Relaxed surfaces of NiAs2 (Pbca)

Miller indices refer to the conventional cell with roughly a = 5.8 Å, b = 5.8 Å, c = 11.4 Å. A slab's termination, or an adsorbate's site, needn't be the most stable one. Unless it was free, the lattice is the bulk crystal's, which may come from another functional.

A (001) slab with H added as an adsorbate (As16HNi8), relaxed in RPBE with the first 16 atoms held:
25
Lattice="5.8552 0 0 0 5.9344 0 0 0 23.9986" pbc="T T F"
As 2.13 0.156 6.066
As 0.798 3.123 6.066
Ni 2.884 2.262 6.794
Ni 0.043 5.229 6.794
As 5.097 1.465 7.001
As 3.686 4.433 7.001
As 2.119 1.474 8.807
As 0.809 4.441 8.807
Ni 5.819 0.682 9.313
Ni 2.964 3.65 9.313
As 5.11 2.868 9.961
As 3.673 5.835 9.961
As 2.182 2.868 11.538
As 0.746 5.835 11.538
Ni 2.892 0.682 12.185
Ni 0.036 3.65 12.185
As 5.062 1.461 12.715
As 3.74 4.465 12.691
As 2.122 0.987 14.511
As 0.763 4.003 14.585
Ni 5.811 1.797 14.902
Ni 2.973 4.78 14.904
As 3.701 2.641 15.498
As 5.06 5.633 15.589
H 3.388 2.426 16.991

A (001) slab with H added as an adsorbate (As16HNi8), relaxed in RPBE with the first 16 atoms held:
25
Lattice="5.8552 0 0 0 5.9344 0 0 0 23.9986" pbc="T T F"
As 2.13 0.156 6.066
As 0.798 3.123 6.066
Ni 2.884 2.262 6.794
Ni 0.043 5.229 6.794
As 5.097 1.465 7.001
As 3.686 4.433 7.001
As 2.119 1.474 8.807
As 0.809 4.441 8.807
Ni 5.819 0.682 9.313
Ni 2.964 3.65 9.313
As 5.11 2.868 9.961
As 3.673 5.835 9.961
As 2.182 2.868 11.538
As 0.746 5.835 11.538
Ni 2.892 0.682 12.185
Ni 0.036 3.65 12.185
As 5.039 1.477 12.673
As 3.732 4.449 12.694
As 2.171 1.392 14.457
As 0.78 4.477 14.484
Ni 5.816 2.25 14.724
Ni 3.006 5.174 14.766
As 5.051 0.139 15.547
As 3.677 3.042 15.457
H 0.549 3.255 15.801
